Relaxed structures: F-43m SiGe(110) on R-3m CuInO2(11-20)

3 cells of SiGe(110) on 2 of CuInO2(11-20), with [1-12] along [2-201]; the film is strained by +4.6% and −2.6% in the plane and +0.1% along its normal. The learned potential PET-MAD placed the film on the substrate, for up to three pairs of terminations. DFT then relaxed up to 6 Å on each side of the interface, with the rest of the substrate held and the rest of the film rigid, and the same atoms of each slab alone.

The interface (Cu28Ge36H6In28O56Si36), relaxed in r2SCAN+rVV10:
190
Lattice="-3.8097 5.786 0 -7.6194 -5.786 0 0 0 60.48" pbc="T T F"
O -8.395 -1.834 7.305
O -2.68 -1.834 7.305
O -8.748 1.81 7.317
O -3.033 1.81 7.317
In -6.668 -2.906 7.402
Cu -8.572 -0.012 7.435
Cu -2.858 -0.012 7.435
In -4.763 2.88 7.402
In -7.619 2.888 8.833
In -1.905 2.888 8.833
O -7.659 -3.983 8.978
O -5.676 -1.816 8.972
Cu -5.717 -0.007 9.049
O -5.754 1.803 8.978
O -3.771 3.97 8.972
Cu -3.812 5.779 9.049
Cu -8.567 -0.003 10.545
Cu -2.852 -0.003 10.545
In -6.666 -2.895 10.585
O -8.573 -1.833 10.553
O -2.859 -1.833 10.553
O -8.569 1.829 10.556
O -2.855 1.829 10.556
In -4.761 2.891 10.585
O -7.619 -3.955 12.201
In -3.81 -2.893 12.201
O -5.715 -1.831 12.201
Cu -5.715 0 12.201
Cu 0 0 12.201
O -5.715 1.831 12.201
In -1.905 2.893 12.201
O -3.81 3.955 12.201
In -6.667 -2.893 13.85
O -8.572 -1.831 13.85
O -2.857 -1.831 13.85
Cu -8.572 0 13.85
Cu -2.857 0 13.85
O -8.572 1.831 13.85
O -2.857 1.831 13.85
In -4.762 2.893 13.85
O -7.619 -3.955 15.5
In -3.81 -2.893 15.5
O -5.715 -1.831 15.5
Cu -5.715 0 15.5
Cu 0 0 15.5
O -5.715 1.831 15.5
In -1.905 2.893 15.5
O -3.81 3.955 15.5
In -6.667 -2.893 17.149
O -8.572 -1.831 17.149
O -2.857 -1.831 17.149
Cu -8.572 0 17.149
Cu -2.857 0 17.149
O -8.572 1.831 17.149
O -2.857 1.831 17.149
In -4.762 2.893 17.149
O -7.619 -3.955 18.799
In -3.81 -2.893 18.799
O -5.715 -1.831 18.799
Cu -5.715 0 18.799
Cu 0 0 18.799
O -5.715 1.831 18.799
In -1.905 2.893 18.799
O -3.81 3.955 18.799
In -6.667 -2.893 20.449
O -8.572 -1.831 20.449
O -2.857 -1.831 20.449
Cu -8.572 0 20.449
Cu -2.857 0 20.449
O -8.572 1.831 20.449
O -2.857 1.831 20.449
In -4.762 2.893 20.449
O -7.619 -3.955 22.098
In -3.81 -2.893 22.098
O -5.715 -1.831 22.098
Cu -5.715 0 22.098
Cu 0 0 22.098
O -5.715 1.831 22.098
In -1.905 2.893 22.098
O -3.81 3.955 22.098
In -6.667 -2.893 23.748
O -8.572 -1.831 23.748
O -2.857 -1.831 23.748
Cu -8.572 0 23.748
Cu -2.857 0 23.748
O -8.572 1.831 23.748
O -2.857 1.831 23.748
In -4.762 2.893 23.748
Cu -5.744 0.011 25.331
O -3.807 3.975 25.303
Cu -7.618 -5.753 25.393
O -7.602 -3.913 25.449
In -3.844 -2.87 25.398
In -9.511 -2.846 25.382
O -5.743 -1.797 25.393
O -5.739 1.823 25.405
O -2.831 -1.841 26.999
O -8.547 -1.717 27.019
Cu -2.688 0.016 26.952
Cu -8.631 0.146 26.999
O -2.765 1.861 27.006
In -4.763 2.841 26.994
In -6.701 -2.753 27.133
O -8.626 2.004 27.096
Cu -11.062 0.195 27.937
O -3.877 4.269 28.141
In -2.198 3.217 28.653
In -3.935 -2.494 28.765
O -5.87 -1.415 28.787
O -7.016 -4.083 28.955
O -4.482 1.987 29.143
Cu -3.684 0.241 29.284
Si -6.551 -0.964 30.244
Si -7.753 -4.602 30.377
Ge -1.855 -0.642 30.376
Ge -7.127 1.425 30.519
Si -5.134 2.703 30.513
Ge -8.426 -2.361 30.763
Ge -5.182 -1.391 32.276
Si -3.171 -0.035 32.352
Ge -10.323 0.547 32.367
Si -8.418 1.991 32.425
Ge -3.843 2.341 32.46
Si -9.736 -1.8 32.584
Si -6.445 -0.907 34.309
Si -7.772 -4.759 34.352
Ge -8.347 -2.369 34.41
Ge -2.016 -0.497 34.382
Ge -7.115 1.465 34.364
Si -5.202 2.907 34.358
Si -9.656 -1.873 36.32
Ge -5.196 -1.426 36.321
Si -3.306 0.055 36.32
Ge -10.276 0.502 36.321
Si -8.386 1.984 36.32
Ge -3.926 2.431 36.321
Si -7.751 -4.766 38.276
Ge -8.371 -2.391 38.277
Si -6.481 -0.909 38.276
Ge -2.021 -0.462 38.277
Ge -7.101 1.467 38.277
Si -5.211 2.948 38.276
Si -9.656 -1.873 40.233
Ge -5.196 -1.426 40.233
Si -3.306 0.055 40.233
Ge -10.276 0.502 40.233
Si -8.386 1.984 40.233
Ge -3.926 2.431 40.233
Si -7.751 -4.766 42.189
Ge -8.371 -2.391 42.19
Si -6.481 -0.909 42.189
Ge -2.021 -0.462 42.19
Ge -7.101 1.467 42.19
Si -5.211 2.948 42.189
Si -9.656 -1.873 44.146
Ge -5.196 -1.426 44.146
Si -3.306 0.055 44.146
Ge -10.276 0.502 44.146
Si -8.386 1.984 44.146
Ge -3.926 2.431 44.146
Si -7.751 -4.766 46.102
Ge -8.371 -2.391 46.102
Si -6.481 -0.909 46.102
Ge -2.021 -0.462 46.102
Ge -7.101 1.467 46.102
Si -5.211 2.948 46.102
Si -9.656 -1.872 48.059
Ge -5.196 -1.425 48.056
Si -3.307 0.057 48.059
Ge -10.276 0.504 48.056
Si -8.386 1.986 48.059
Ge -3.926 2.433 48.056
Si -7.752 -4.761 50.012
Ge -8.369 -2.388 50.008
Si -6.482 -0.904 50.012
Ge -2.019 -0.46 50.008
Ge -7.099 1.469 50.008
Si -5.212 2.954 50.012
Si -9.665 -1.856 51.944
Ge -5.177 -1.436 51.934
Si -3.315 0.073 51.944
Ge -10.257 0.492 51.934
Si -8.395 2.001 51.944
Ge -3.907 2.421 51.934
H -8.814 -2.108 53.145
H -2.465 -0.18 53.145
H -7.544 1.749 53.145
H -7.313 -5.038 53.18
H -6.043 -1.181 53.18
H -4.774 2.676 53.18

The strained slab of F-43m SiGe(110) alone (Ge36H6Si36), relaxed in r2SCAN+rVV10:
78
Lattice="-3.8097 5.786 0 -7.6194 -5.786 0 0 0 38.4" pbc="T T F"
Ge -8.614 -2.413 7.713
Ge -2.264 -0.484 7.713
Ge -7.344 1.445 7.713
Si -8.167 -4.739 8.44
Si -6.897 -0.881 8.44
Si -5.627 2.976 8.44
Si -9.608 -1.853 9.888
Ge -5.154 -1.423 9.94
Si -3.259 0.075 9.888
Ge -10.233 0.506 9.94
Si -8.338 2.004 9.888
Ge -3.884 2.434 9.94
Si -7.741 -4.746 11.904
Ge -8.375 -2.365 11.882
Si -6.471 -0.889 11.904
Ge -2.025 -0.436 11.882
Ge -7.105 1.493 11.882
Si -5.201 2.968 11.904
Si -9.64 -1.854 13.858
Ge -5.18 -1.407 13.859
Si -3.29 0.075 13.858
Ge -10.26 0.521 13.859
Si -8.37 2.003 13.858
Ge -3.91 2.45 13.859
Si -7.735 -4.747 15.815
Ge -8.355 -2.372 15.815
Si -6.465 -0.89 15.815
Ge -2.005 -0.443 15.815
Ge -7.085 1.486 15.815
Si -5.195 2.968 15.815
Si -9.64 -1.854 17.771
Ge -5.18 -1.407 17.771
Si -3.29 0.075 17.771
Ge -10.26 0.521 17.771
Si -8.37 2.003 17.771
Ge -3.91 2.45 17.771
Si -7.735 -4.747 19.728
Ge -8.355 -2.372 19.728
Si -6.465 -0.89 19.728
Ge -2.005 -0.443 19.728
Ge -7.085 1.486 19.728
Si -5.195 2.968 19.728
Si -9.64 -1.854 21.684
Ge -5.18 -1.407 21.684
Si -3.29 0.075 21.684
Ge -10.26 0.521 21.684
Si -8.37 2.003 21.684
Ge -3.91 2.45 21.684
Si -7.735 -4.747 23.64
Ge -8.355 -2.372 23.641
Si -6.465 -0.89 23.64
Ge -2.005 -0.443 23.641
Ge -7.085 1.486 23.641
Si -5.195 2.968 23.64
Si -9.64 -1.853 25.597
Ge -5.18 -1.405 25.594
Si -3.291 0.076 25.597
Ge -10.26 0.523 25.594
Si -8.37 2.005 25.597
Ge -3.91 2.452 25.594
Ge -8.353 -2.369 27.547
Ge -2.003 -0.44 27.547
Ge -7.083 1.488 27.547
Si -7.736 -4.742 27.55
Si -6.466 -0.884 27.55
Si -5.196 2.973 27.55
Si -9.649 -1.837 29.482
Ge -5.161 -1.417 29.473
Si -3.299 0.092 29.482
Ge -10.241 0.512 29.473
Si -8.379 2.021 29.482
Ge -3.891 2.44 29.473
H -7.297 -5.019 30.718
H -8.798 -2.089 30.684
H -6.027 -1.162 30.718
H -2.449 -0.16 30.684
H -7.528 1.768 30.684
H -4.758 2.696 30.718
